Relaxed crystal structures

Al3CrO6 (R-3), relaxed in HSE06:
{"group": "R-3", "cell": {"a": 4.795, "c": 26.371}, "sites": [["Cr", "6c", 0, 0, 0.3264], ["Al", "6c", 0, 0, 0.0761], ["Al", "6c", 0, 0, 0.1762], ["Al", "6c", 0, 0, 0.4274], ["O", "18f", 0.694, 0.0002, 0.1258], ["O", "18f", 0.3103, 0.0092, 0.3774]]}

Al3CrO6 (P-31c), relaxed in r2SCAN+U:
{"group": "P-31c", "cell": {"a": 4.786, "c": 17.795}, "sites": [["Cr", "2a", 0, 0, 0.25], ["Cr", "2c", "1/3", "2/3", 0.25], ["Al", "4f", "1/3", "2/3", 0.0144], ["Al", "4f", "2/3", "1/3", 0.1353], ["Al", "4e", 0, 0, 0.1059], ["O", "12i", 0.3602, 0.3318, 0.0604], ["O", "12i", 0.3161, -0.0002, 0.182]]}

Al3CrO6 (P321), relaxed in r2SCAN+U:
{"group": "P321", "cell": {"a": 4.782, "c": 17.764}, "sites": [["Cr", "2c", 0, 0, 0.0669], ["Cr", "2d", "1/3", "2/3", 0.0672], ["Al", "2c", 0, 0, 0.2116], ["Al", "2d", "2/3", "1/3", 0.1815], ["Al", "2d", "1/3", "2/3", 0.3034], ["Al", "2d", "2/3", "1/3", 0.3314], ["Al", "2c", 0, 0, 0.4255], ["Al", "2d", "1/3", "2/3", 0.4528], ["O", "3e", 0.3296, 0, 0], ["O", "6g", 0.6859, -0.0005, 0.1353], ["O", "6g", 0.9719, 0.3324, 0.257], ["O", "6g", 0.0274, 0.6668, 0.3783], ["O", "3f", 0.3061, 0, 0.5]]}

GaAl3O6 (P321), relaxed in r2SCAN+U:
{"group": "P321", "cell": {"a": 4.797, "c": 17.72}, "sites": [["Ga", "2c", 0, 0, 0.0687], ["Ga", "2d", "1/3", "2/3", 0.0661], ["Al", "2c", 0, 0, 0.2124], ["Al", "2d", "2/3", "1/3", 0.1803], ["Al", "2d", "1/3", "2/3", 0.3031], ["Al", "2d", "2/3", "1/3", 0.3312], ["Al", "2c", 0, 0, 0.4253], ["Al", "2d", "1/3", "2/3", 0.4529], ["O", "3e", 0.3236, 0, 0], ["O", "6g", 0.6831, -0.0025, 0.1345], ["O", "6g", 0.9713, 0.3321, 0.2568], ["O", "6g", 0.0276, 0.6668, 0.3782], ["O", "3f", 0.3059, 0, 0.5]]}

AlCrO3 (P321), relaxed in r2SCAN+U:
{"group": "P321", "cell": {"a": 4.824, "c": 18.021}, "sites": [["Cr", "2c", 0, 0, 0.0664], ["Cr", "2d", "1/3", "2/3", 0.0651], ["Cr", "2c", 0, 0, 0.2075], ["Cr", "2d", "2/3", "1/3", 0.1857], ["Al", "2d", "1/3", "2/3", 0.3075], ["Al", "2d", "2/3", "1/3", 0.3345], ["Al", "2c", 0, 0, 0.4263], ["Al", "2d", "1/3", "2/3", 0.4543], ["O", "3e", 0.3272, 0, 0], ["O", "6g", 0.6776, -0.0117, 0.1323], ["O", "6g", 0.9764, 0.3411, 0.2615], ["O", "6g", 0.0275, 0.6668, 0.3806], ["O", "3f", 0.3056, 0, 0.5]]}

Al5Cr3O12 (P321), relaxed in r2SCAN+U:
{"group": "P321", "cell": {"a": 4.813, "c": 17.826}, "sites": [["Cr", "2c", 0, 0, 0.0672], ["Cr", "2d", "1/3", "2/3", 0.0662], ["Cr", "2c", 0, 0, 0.2079], ["Al", "2d", "2/3", "1/3", 0.1833], ["Al", "2d", "1/3", "2/3", 0.3048], ["Al", "2d", "2/3", "1/3", 0.3327], ["Al", "2c", 0, 0, 0.4257], ["Al", "2d", "1/3", "2/3", 0.4534], ["O", "3e", 0.3264, 0, 0], ["O", "6g", 0.68, 0.0029, 0.1331], ["O", "6g", 0.972, 0.3448, 0.258], ["O", "6g", 0.0279, 0.6678, 0.3791], ["O", "3f", 0.3059, 0, 0.5]]}

AlCr7O12 (P3), relaxed in r2SCAN+U:
{"group": "P3", "cell": {"a": 4.908, "c": 18.312}, "sites": [["Cr", "1a", 0, 0, 0.0648], ["Cr", "1a", 0, 0, 0.9353], ["Cr", "1b", "1/3", "2/3", 0.0632], ["Cr", "1c", "2/3", "1/3", 0.9368], ["Cr", "1a", 0, 0, 0.2022], ["Cr", "1a", 0, 0, 0.7979], ["Cr", "1c", "2/3", "1/3", 0.1799], ["Cr", "1b", "1/3", "2/3", 0.8202], ["Cr", "1b", "1/3", "2/3", 0.3055], ["Cr", "1c", "2/3", "1/3", 0.3269], ["Cr", "1c", "2/3", "1/3", 0.6941], ["Cr", "1b", "1/3", "2/3", 0.6735], ["Cr", "1a", 0, 0, 0.5689], ["Cr", "1c", "2/3", "1/3", 0.5478], ["Al", "1a", 0, 0, 0.4238], ["Al", "1b", "1/3", "2/3", 0.4507], ["O", "3d", 0.3255, 0, 0], ["O", "3d", 0.6781, 0.9877, 0.1287], ["O", "3d", 0.988, 0.6781, 0.8715], ["O", "3d", 0.9709, 0.3309, 0.2539], ["O", "3d", 0.3306, 0.9717, 0.7462], ["O", "3d", 0.0337, 0.6774, 0.379], ["O", "3d", 0.6667, 0.0275, 0.621], ["O", "3d", 0.3, -0.0106, 0.4955]]}

AlCr7O12 (R-3), relaxed in r2SCAN+U:
{"group": "R-3", "cell": {"a": 4.935, "c": 54.402}, "sites": [["Cr", "6c", 0, 0, 0.037], ["Cr", "6c", 0, 0, 0.0861], ["Cr", "6c", 0, 0, 0.1632], ["Cr", "6c", 0, 0, 0.2122], ["Cr", "6c", 0, 0, 0.2891], ["Cr", "6c", 0, 0, 0.4125], ["Cr", "6c", 0, 0, 0.4614], ["Al", "6c", 0, 0, 0.338], ["O", "18f", 0.3672, 0.3442, 0.0196], ["O", "18f", 0.3055, 0, 0.0616], ["O", "18f", 0.0268, 0.6664, 0.1036], ["O", "18f", 0.9732, 0.3333, 0.1456]]}

AlCr7O12 (R3), relaxed in r2SCAN+U:
{"group": "R3", "cell": {"a": 4.944, "c": 27.101}, "sites": [["Al", "3a", 0, 0, 0.3248], ["Cr", "3a", 0, 0, 0.0753], ["Cr", "3a", 0, 0, 0.1738], ["Cr", "3a", 0, 0, 0.4233], ["Cr", "3a", 0, 0, 0.5774], ["Cr", "3a", 0, 0, 0.6745], ["Cr", "3a", 0, 0, 0.8264], ["Cr", "3a", 0, 0, 0.9247], ["O", "9b", 0.6955, 0.0018, 0.1248], ["O", "9b", 0.3007, 0.0038, 0.3733], ["O", "9b", 0.6953, 0.0138, 0.626], ["O", "9b", 0.3069, 0.0021, 0.8756]]}
